Relaxed structures: In0.25Al0.25Ga0.5As/Zn0.125Mg0.875S0.0625Se0.9375 on In0.25Ga0.75As(110)

Each layer is strained to the substrate's lattice, and an alloy is one quasirandom cell.

Bulk In0.25Al0.25Ga0.5As, strained in its (110) plane (4 Al, 16 As, 8 Ga and 4 In atoms), relaxed in r2SCAN+rVV10:
32
Lattice="8.1459 0 0 0 11.52 0 0 0 8.1522" pbc="T T T"
As 6.11 4.227 0.919
As 2.037 4.137 1.024
In 0.024 5.786 1.007
In 4.049 5.782 1.006
As 2.121 9.975 1.01
As 6.016 9.997 1.02
In 0.01 11.499 0.994
Ga 4.053 11.48 1.003
As 3.984 1.329 3.066
Ga 2.06 2.846 3.113
In 6.088 2.861 3.113
As 0.001 7.285 3.149
Ga 2.052 8.665 3.107
Ga 6.095 8.672 3.107
As 0.092 1.417 3.158
As 4.073 7.261 3.159
As 2.05 4.342 5.1
Al 0.021 5.797 5.109
Ga 4.055 5.789 5.108
As 2.036 10.103 5.11
As 6.112 10.126 5.1
Ga 0.016 11.504 5.108
Ga 4.059 11.497 5.108
As 6.102 4.435 5.194
As 8.143 1.505 7.018
As 0.01 7.308 7.039
As 4.065 7.284 7.029
As 4.072 1.411 7.119
Al 2.055 2.848 7.087
Al 6.088 2.855 7.075
Ga 2.052 8.664 7.089
Al 6.096 8.67 7.091

Bulk Zn0.125Mg0.875S0.0625Se0.9375, strained in its (110) plane (14 Mg, 1 S, 15 Se and 2 Zn atoms), relaxed in r2SCAN+rVV10:
32
Lattice="8.1459 0 0 0 11.52 0 0 0 8.4822" pbc="T T T"
Mg 4.047 0.006 1.045
Se 2.016 10.011 1.003
Mg 0.014 0.059 1.117
Se 1.981 4.337 1.074
Se 6.166 4.352 1.069
Zn 0.011 5.787 1.052
Mg 4.064 5.809 1.057
Se 6.119 10.082 1.076
Se -0.001 7.126 3.114
S 0.008 1.408 3.175
Se 4.06 1.414 3.177
Mg 1.967 2.87 3.168
Mg 6.175 2.862 3.166
Se 4.072 7.169 3.193
Mg 2.028 8.646 3.168
Mg 6.116 8.645 3.166
Mg 0.027 0.059 5.236
Mg 4.065 0.002 5.32
Se 2.019 4.279 5.288
Se 6.122 4.292 5.289
Mg 0.007 5.81 5.309
Mg 4.062 5.772 5.314
Se 6.14 10.059 5.284
Se 2.02 9.993 5.359
Se 0 1.395 7.42
Se 4.072 1.445 7.429
Mg 2.01 2.927 7.435
Mg 6.135 2.929 7.435
Se 4.032 7.235 7.418
Zn 2.015 8.636 7.435
Mg 6.136 8.69 7.435
Se 0.047 7.173 7.489

A superlattice of the two layers (8 Al, 32 As, 16 Ga, 8 In, 28 Mg, 2 S, 30 Se and 4 Zn atoms), relaxed in r2SCAN:
128
Lattice="8.1459 0 0 0 11.52 0 0 0 33.2689" pbc="T T T"
As 6.109 4.332 0.86
As 2.124 9.975 1.003
As 2.04 4.219 1.066
In 0.028 5.825 1.126
In 4.048 5.83 1.119
As 6.005 10.037 1.086
In 0.012 11.469 1.124
Ga 4.042 11.454 1.181
As 3.978 1.462 3.112
In 6.085 3.01 3.086
Ga 2.047 8.77 3.15
As 0.088 1.548 3.172
Ga 2.054 2.99 3.164
As 4.076 7.382 3.211
As 8.14 7.401 3.202
Ga 6.096 8.796 3.185
Ga 0.01 0.109 5.138
As 2.032 10.22 5.148
Ga 4.058 0.096 5.151
As 2.044 4.454 5.166
As 6.1 4.529 5.221
Al 0.012 5.901 5.158
Ga 4.056 5.891 5.152
As 6.11 10.244 5.171
As 8.141 1.619 7.061
Al 2.051 2.962 7.143
Al 6.086 2.969 7.12
As 0.005 7.414 7.087
As 4.065 7.392 7.075
Ga 2.049 8.774 7.131
As 4.068 1.529 7.159
Al 6.095 8.781 7.152
As 6.108 4.328 9.13
In 0.006 0.099 9.198
Ga 4.049 0.073 9.186
As 2.033 4.248 9.228
In 0.019 5.896 9.216
In 4.049 5.892 9.213
As 2.116 10.091 9.205
As 6.013 10.115 9.222
As 3.978 1.423 11.252
Ga 2.058 2.951 11.311
In 6.082 2.961 11.335
Ga 2.053 8.788 11.309
Ga 6.089 8.798 11.309
As 0.091 1.516 11.381
As 4.073 7.38 11.365
As 8.143 7.416 11.35
Ga 4.058 0.106 13.319
As 2.043 4.486 13.262
Al 0.018 5.922 13.301
Ga 4.055 5.937 13.339
As 2.032 10.204 13.339
As 6.113 10.232 13.316
Ga 0.014 0.106 13.361
As 6.105 4.572 13.395
Al 2.022 2.954 15.189
Al 6.123 2.962 15.238
Ga 2.034 8.65 15.236
Al 6.112 8.688 15.233
As 4.073 1.612 15.255
As 8.145 1.585 15.302
As 4.078 7.326 15.34
As 8.142 7.289 15.329
Zn 8.145 5.789 17.23
Mg 4.063 0.018 17.276
Se 1.963 4.24 17.285
Se 6.182 4.233 17.338
Mg 4.073 5.71 17.328
Se 2.022 10.01 17.346
Se 6.121 10.008 17.295
Mg 0.008 0.064 17.376
Mg 1.965 2.751 19.411
Se 0.004 7.01 19.39
Mg 6.123 8.527 19.403
S 0.004 1.307 19.49
Se 4.068 1.317 19.472
Mg 6.18 2.745 19.458
Se 4.07 7.063 19.471
Mg 2.023 8.539 19.452
Se 2.029 4.171 21.526
Se 6.131 9.94 21.523
Mg 0.015 11.461 21.528
Se 6.119 4.201 21.551
Mg 0.016 5.697 21.579
Mg 4.06 5.68 21.591
Se 2.014 9.889 21.631
Mg 4.06 11.404 21.594
Se 0.001 1.3 23.679
Se 4.076 1.327 23.696
Mg 2.022 2.812 23.675
Mg 6.127 2.815 23.679
Se 0.049 7.066 23.75
Se 4.027 7.129 23.689
Zn 2.014 8.537 23.71
Mg 6.132 8.57 23.683
Se 1.989 4.212 25.803
Se 6.167 4.239 25.786
Zn 0.019 5.667 25.79
Mg 4.064 5.685 25.793
Se 2.025 9.918 25.75
Se 6.127 9.97 25.801
Mg 4.062 11.425 25.807
Mg 0.017 11.473 25.842
S 0.01 1.308 27.884
Se 4.069 1.316 27.935
Mg 1.971 2.757 27.909
Mg 6.181 2.751 27.876
Se 0.008 7.001 27.853
Se 4.075 7.053 27.92
Mg 2.031 8.529 27.898
Mg 6.125 8.524 27.889
Mg 0.019 11.458 29.923
Se 6.122 4.166 29.994
Mg 4.063 5.644 30.031
Mg 0.021 5.675 30.045
Se 2.024 9.916 30.048
Se 6.133 9.959 29.985
Se 2.034 4.134 30.052
Mg 4.064 11.404 30.067
Se 0.001 1.3 32.082
Mg 6.089 2.771 32.12
Se 0.075 7.218 32.108
Se 4.015 7.178 32.08
Mg 2.055 2.779 32.213
Mg 6.101 8.645 32.175
Zn 2.064 8.673 32.207
Se 4.071 1.214 32.277
